Relaxed structures from a DFT study of MoO2(NH2)Br2 adsorbed on Mo/N-terminated β-Mo2N(001)

They can include metastable forms and reference structures, such as a clean host or a free molecule. Learned potentials proposed many of the starting structures, and made any amorphous part.

A slab (Br2H2Mo73N37O2), relaxed in rev-vdW-DF2 with the first 72 atoms held:
116
Lattice="12.0037 0 0 -3.0009 9.0027 0 0 0 27.5" pbc="T T F"
Mo 1.511 1.5 6
Mo 7.512 1.5 6
Mo -1.49 4.501 6
Mo 4.511 4.501 6
Mo 1.51 7.502 6
Mo 7.512 7.502 6
N 0.01 0 6.094
N 6.012 0 6.094
N 3.011 3.001 6.094
N 9.013 3.001 6.094
N 0.01 6.002 6.094
N 6.012 6.002 6.094
Mo 4.511 1.5 6.189
Mo 10.513 1.5 6.189
Mo 1.511 4.501 6.189
Mo 7.512 4.501 6.189
Mo -1.49 7.502 6.189
Mo 4.511 7.502 6.189
Mo 3.011 0 7.997
Mo 9.013 0 7.997
Mo 0.01 3.001 7.997
Mo 6.012 3.001 7.997
Mo 3.011 6.002 7.997
Mo 9.013 6.002 7.997
N 1.511 1.5 8.091
N 7.512 1.5 8.091
N -1.49 4.501 8.091
N 4.511 4.501 8.091
N 1.51 7.502 8.091
N 7.512 7.502 8.091
Mo 0.01 0 8.185
Mo 6.012 0 8.185
Mo 3.011 3.001 8.185
Mo 9.013 3.001 8.185
Mo 0.01 6.002 8.185
Mo 6.012 6.002 8.185
Mo 4.511 1.5 9.993
Mo 10.513 1.5 9.993
Mo 1.511 4.501 9.993
Mo 7.512 4.501 9.993
Mo -1.49 7.502 9.993
Mo 4.511 7.502 9.993
N 3.011 0 10.088
N 9.013 0 10.088
N 0.01 3.001 10.088
N 6.012 3.001 10.088
N 3.011 6.002 10.088
N 9.013 6.002 10.088
Mo 1.511 1.5 10.182
Mo 7.512 1.5 10.182
Mo -1.49 4.501 10.182
Mo 4.511 4.501 10.182
Mo 1.51 7.502 10.182
Mo 7.512 7.502 10.182
Mo 0.01 0 11.99
Mo 6.012 0 11.99
Mo 3.011 3.001 11.99
Mo 9.013 3.001 11.99
Mo 0.01 6.002 11.99
Mo 6.012 6.002 11.99
N 4.511 1.5 12.084
N 10.513 1.5 12.084
N 1.511 4.501 12.084
N 7.512 4.501 12.084
N -1.49 7.502 12.084
N 4.511 7.502 12.084
Mo 3.011 0 12.178
Mo 9.013 0 12.178
Mo 0.01 3.001 12.178
Mo 6.012 3.001 12.178
Mo 3.011 6.002 12.178
Mo 9.013 6.002 12.178
N -0.002 0.008 14.05
N 3.015 2.992 14.031
N 0.002 6.008 14.03
N 6.012 6.002 14.047
N 3.023 8.995 14.043
Mo 1.526 1.518 14.148
N 9.01 3.001 14.053
Mo -1.479 4.523 14.145
Mo 4.497 4.488 14.089
Mo 1.497 7.492 14.097
Mo 7.517 1.487 14.161
Mo 4.553 7.537 14.243
Mo 7.5 7.505 14.162
Mo 4.501 1.496 14.27
Mo 10.477 1.471 14.252
Mo 1.514 4.504 14.257
Mo 7.519 4.512 14.258
Mo -1.476 7.507 14.268
Mo 3.01 0.002 15.962
Mo 6.018 0.033 16.037
Mo 9.03 0.016 15.967
Mo 6.032 3.014 15.956
Mo 8.966 2.995 16.043
Mo 3.014 5.997 16.022
Mo 6.047 6.017 16.046
Mo 9 5.992 15.972
Mo -2.985 8.957 16.035
Mo 0.025 3.027 16.081
Mo 2.93 3.056 16.193
N 4.566 4.481 16.178
Mo 0.081 5.93 16.192
N 1.505 7.551 16.193
N 1.493 1.445 16.271
N 10.448 4.503 16.261
N 7.518 1.487 16.352
N 7.509 7.513 16.353
O 2.854 3.136 18.135
Mo 1.569 4.557 18.129
O 0.16 5.858 18.134
N 0.063 3.07 18.187
Br 3.444 6.403 18.536
H 0.41 2.249 18.692
H -0.755 3.431 18.688
Br 1.428 4.423 20.674

A slab (Br2H2Mo73N37O2), relaxed in rev-vdW-DF2 with the first 72 atoms held:
116
Lattice="12.0037 0 0 -3.0009 9.0027 0 0 0 27.5" pbc="T T F"
Mo 1.511 1.5 6
Mo 7.512 1.5 6
Mo -1.49 4.501 6
Mo 4.511 4.501 6
Mo 1.51 7.502 6
Mo 7.512 7.502 6
N 0.01 0 6.094
N 6.012 0 6.094
N 3.011 3.001 6.094
N 9.013 3.001 6.094
N 0.01 6.002 6.094
N 6.012 6.002 6.094
Mo 4.511 1.5 6.189
Mo 10.513 1.5 6.189
Mo 1.511 4.501 6.189
Mo 7.512 4.501 6.189
Mo -1.49 7.502 6.189
Mo 4.511 7.502 6.189
Mo 3.011 0 7.997
Mo 9.013 0 7.997
Mo 0.01 3.001 7.997
Mo 6.012 3.001 7.997
Mo 3.011 6.002 7.997
Mo 9.013 6.002 7.997
N 1.511 1.5 8.091
N 7.512 1.5 8.091
N -1.49 4.501 8.091
N 4.511 4.501 8.091
N 1.51 7.502 8.091
N 7.512 7.502 8.091
Mo 0.01 0 8.185
Mo 6.012 0 8.185
Mo 3.011 3.001 8.185
Mo 9.013 3.001 8.185
Mo 0.01 6.002 8.185
Mo 6.012 6.002 8.185
Mo 4.511 1.5 9.993
Mo 10.513 1.5 9.993
Mo 1.511 4.501 9.993
Mo 7.512 4.501 9.993
Mo -1.49 7.502 9.993
Mo 4.511 7.502 9.993
N 3.011 0 10.088
N 9.013 0 10.088
N 0.01 3.001 10.088
N 6.012 3.001 10.088
N 3.011 6.002 10.088
N 9.013 6.002 10.088
Mo 1.511 1.5 10.182
Mo 7.512 1.5 10.182
Mo -1.49 4.501 10.182
Mo 4.511 4.501 10.182
Mo 1.51 7.502 10.182
Mo 7.512 7.502 10.182
Mo 0.01 0 11.99
Mo 6.012 0 11.99
Mo 3.011 3.001 11.99
Mo 9.013 3.001 11.99
Mo 0.01 6.002 11.99
Mo 6.012 6.002 11.99
N 4.511 1.5 12.084
N 10.513 1.5 12.084
N 1.511 4.501 12.084
N 7.512 4.501 12.084
N -1.49 7.502 12.084
N 4.511 7.502 12.084
Mo 3.011 0 12.178
Mo 9.013 0 12.178
Mo 0.01 3.001 12.178
Mo 6.012 3.001 12.178
Mo 3.011 6.002 12.178
Mo 9.013 6.002 12.178
N 6 0.014 14.05
N 3.008 2.999 14.045
N 9.02 2.997 14.029
N 6.008 6.01 14.033
N -2.973 8.996 14.045
Mo 7.528 1.526 14.139
Mo 4.522 4.512 14.083
N 0.012 5.999 14.057
Mo 7.497 7.495 14.117
Mo 1.528 1.496 14.161
Mo 10.5 4.47 14.153
Mo 1.507 7.51 14.162
Mo 4.484 1.477 14.256
Mo 10.511 1.485 14.261
Mo 1.504 4.49 14.262
Mo 7.51 4.514 14.252
Mo -1.454 7.524 14.256
Mo 4.515 7.515 14.266
Mo 0.003 0.038 16.034
Mo 0.022 2.994 15.972
Mo 2.984 2.979 16.046
Mo 6.013 3.022 16.038
Mo 0.057 5.996 16.048
Mo 2.991 5.992 15.955
Mo 0.002 8.983 15.965
Mo 3.013 8.968 16.042
Mo 6.013 9.001 15.958
Mo 8.989 5.959 16.051
N 7.513 1.455 16.237
Mo 8.937 3.055 16.162
N 4.455 4.518 16.168
Mo 6.082 5.944 16.2
N 7.515 7.563 16.242
N -1.42 4.472 16.269
N 1.52 1.48 16.351
N 1.507 7.51 16.355
O 8.959 5.907 18.05
Mo 7.584 4.716 18.125
O 6.035 5.838 18.126
N 8.868 2.981 18.284
Br 5.578 2.664 18.544
H 8.438 2.158 18.716
H 9.697 3.218 18.84
Br 7.634 4.79 20.668

A slab (Br2H2Mo73N37O2), relaxed in rev-vdW-DF2 with the first 72 atoms held:
116
Lattice="12.0037 0 0 -3.0009 9.0027 0 0 0 27.5" pbc="T T F"
Mo 1.511 1.5 6
Mo 7.512 1.5 6
Mo -1.49 4.501 6
Mo 4.511 4.501 6
Mo 1.51 7.502 6
Mo 7.512 7.502 6
N 0.01 0 6.094
N 6.012 0 6.094
N 3.011 3.001 6.094
N 9.013 3.001 6.094
N 0.01 6.002 6.094
N 6.012 6.002 6.094
Mo 4.511 1.5 6.189
Mo 10.513 1.5 6.189
Mo 1.511 4.501 6.189
Mo 7.512 4.501 6.189
Mo -1.49 7.502 6.189
Mo 4.511 7.502 6.189
Mo 3.011 0 7.997
Mo 9.013 0 7.997
Mo 0.01 3.001 7.997
Mo 6.012 3.001 7.997
Mo 3.011 6.002 7.997
Mo 9.013 6.002 7.997
N 1.511 1.5 8.091
N 7.512 1.5 8.091
N -1.49 4.501 8.091
N 4.511 4.501 8.091
N 1.51 7.502 8.091
N 7.512 7.502 8.091
Mo 0.01 0 8.185
Mo 6.012 0 8.185
Mo 3.011 3.001 8.185
Mo 9.013 3.001 8.185
Mo 0.01 6.002 8.185
Mo 6.012 6.002 8.185
Mo 4.511 1.5 9.993
Mo 10.513 1.5 9.993
Mo 1.511 4.501 9.993
Mo 7.512 4.501 9.993
Mo -1.49 7.502 9.993
Mo 4.511 7.502 9.993
N 3.011 0 10.088
N 9.013 0 10.088
N 0.01 3.001 10.088
N 6.012 3.001 10.088
N 3.011 6.002 10.088
N 9.013 6.002 10.088
Mo 1.511 1.5 10.182
Mo 7.512 1.5 10.182
Mo -1.49 4.501 10.182
Mo 4.511 4.501 10.182
Mo 1.51 7.502 10.182
Mo 7.512 7.502 10.182
Mo 0.01 0 11.99
Mo 6.012 0 11.99
Mo 3.011 3.001 11.99
Mo 9.013 3.001 11.99
Mo 0.01 6.002 11.99
Mo 6.012 6.002 11.99
N 4.511 1.5 12.084
N 10.513 1.5 12.084
N 1.511 4.501 12.084
N 7.512 4.501 12.084
N -1.49 7.502 12.084
N 4.511 7.502 12.084
Mo 3.011 0 12.178
Mo 9.013 0 12.178
Mo 0.01 3.001 12.178
Mo 6.012 3.001 12.178
Mo 3.011 6.002 12.178
Mo 9.013 6.002 12.178
N 0.001 0.008 14.034
N 8.995 3.011 14.046
N 0.012 5.997 14.021
Mo 1.501 1.477 14.15
N 3.02 2.988 14.054
Mo -1.47 4.507 14.117
N 6.007 6.001 14.051
Mo 1.498 7.487 14.137
Mo 7.517 7.518 14.094
N 3.011 9.002 14.055
Mo 7.505 1.503 14.162
Mo 4.522 4.496 14.16
Mo -1.492 7.484 14.246
Mo 4.535 1.52 14.262
Mo 10.514 1.529 14.259
Mo 1.494 4.477 14.267
Mo 7.484 4.487 14.261
Mo 4.514 7.511 14.264
Mo 6.052 0.022 16.048
Mo 9.011 0.003 15.969
Mo 0.008 2.991 15.975
Mo 6.006 3.002 15.969
Mo 9 2.978 16.036
Mo 3.012 3.057 16.041
Mo 3.022 6.013 15.967
Mo 5.949 5.998 16.046
Mo 9.037 6.064 16.105
Mo -2.931 8.983 16.108
Mo -0.027 8.962 16.109
N 10.518 4.437 16.239
Mo -0.061 6.065 16.159
N 1.575 7.498 16.25
N 7.45 7.517 16.185
N 1.535 1.553 16.258
N 7.506 1.521 16.356
N 4.514 4.494 16.362
O -0.054 6.113 18.121
O 9.027 6.16 18.068
Mo -1.485 7.3 18.127
N -0.108 8.981 18.236
Br 11.65 0.336 18.617
H 2.524 0.834 18.661
H 0.731 8.709 18.757
Br -1.379 7.192 20.671

A slab (Br2H2Mo73N37O2), relaxed in rev-vdW-DF2 with the first 72 atoms held:
116
Lattice="12.0037 0 0 -3.0009 9.0027 0 0 0 27.5" pbc="T T F"
Mo 1.511 1.5 6
Mo 7.512 1.5 6
Mo -1.49 4.501 6
Mo 4.511 4.501 6
Mo 1.51 7.502 6
Mo 7.512 7.502 6
N 0.01 0 6.094
N 6.012 0 6.094
N 3.011 3.001 6.094
N 9.013 3.001 6.094
N 0.01 6.002 6.094
N 6.012 6.002 6.094
Mo 4.511 1.5 6.189
Mo 10.513 1.5 6.189
Mo 1.511 4.501 6.189
Mo 7.512 4.501 6.189
Mo -1.49 7.502 6.189
Mo 4.511 7.502 6.189
Mo 3.011 0 7.997
Mo 9.013 0 7.997
Mo 0.01 3.001 7.997
Mo 6.012 3.001 7.997
Mo 3.011 6.002 7.997
Mo 9.013 6.002 7.997
N 1.511 1.5 8.091
N 7.512 1.5 8.091
N -1.49 4.501 8.091
N 4.511 4.501 8.091
N 1.51 7.502 8.091
N 7.512 7.502 8.091
Mo 0.01 0 8.185
Mo 6.012 0 8.185
Mo 3.011 3.001 8.185
Mo 9.013 3.001 8.185
Mo 0.01 6.002 8.185
Mo 6.012 6.002 8.185
Mo 4.511 1.5 9.993
Mo 10.513 1.5 9.993
Mo 1.511 4.501 9.993
Mo 7.512 4.501 9.993
Mo -1.49 7.502 9.993
Mo 4.511 7.502 9.993
N 3.011 0 10.088
N 9.013 0 10.088
N 0.01 3.001 10.088
N 6.012 3.001 10.088
N 3.011 6.002 10.088
N 9.013 6.002 10.088
Mo 1.511 1.5 10.182
Mo 7.512 1.5 10.182
Mo -1.49 4.501 10.182
Mo 4.511 4.501 10.182
Mo 1.51 7.502 10.182
Mo 7.512 7.502 10.182
Mo 0.01 0 11.99
Mo 6.012 0 11.99
Mo 3.011 3.001 11.99
Mo 9.013 3.001 11.99
Mo 0.01 6.002 11.99
Mo 6.012 6.002 11.99
N 4.511 1.5 12.084
N 10.513 1.5 12.084
N 1.511 4.501 12.084
N 7.512 4.501 12.084
N -1.49 7.502 12.084
N 4.511 7.502 12.084
Mo 3.011 0 12.178
Mo 9.013 0 12.178
Mo 0.01 3.001 12.178
Mo 6.012 3.001 12.178
Mo 3.011 6.002 12.178
Mo 9.013 6.002 12.178
N 3.022 2.989 14.024
N 0.008 6.006 14.018
N -0.004 0.011 14.052
Mo 1.52 1.514 14.103
N 9.015 3.002 14.058
Mo -1.468 4.521 14.144
Mo 4.501 4.484 14.113
N 6.013 5.999 14.057
Mo 1.493 7.475 14.148
N 3.027 8.983 14.054
Mo 7.521 1.496 14.164
Mo 1.507 4.504 14.228
Mo 7.498 7.515 14.16
Mo 4.517 1.466 14.254
Mo 10.484 1.483 14.264
Mo 7.509 4.495 14.269
Mo -1.479 7.53 14.263
Mo 4.54 7.52 14.265
Mo 3.009 0.008 15.965
Mo 6.021 0.029 16.042
Mo 9.013 0.002 15.973
Mo 6.017 2.997 15.974
Mo 8.997 6.005 15.963
Mo 9.008 8.958 16.041
Mo 2.984 3.028 16.088
Mo 8.974 2.998 16.052
Mo 0.065 3.055 16.134
Mo 2.966 5.936 16.14
Mo 0.065 5.954 16.141
Mo 6.062 6.013 16.05
N 1.501 1.454 16.209
N 4.579 4.494 16.215
N 10.444 4.531 16.259
N 1.503 7.56 16.269
N 7.522 1.489 16.358
N 7.503 7.519 16.362
O 0.154 3.147 18.085
Mo 1.559 4.45 18.121
O 2.872 5.846 18.091
N 0.061 5.955 18.236
Br 3.417 2.574 18.588
H -0.743 5.585 18.753
H 0.43 6.757 18.757
Br 1.429 4.575 20.671
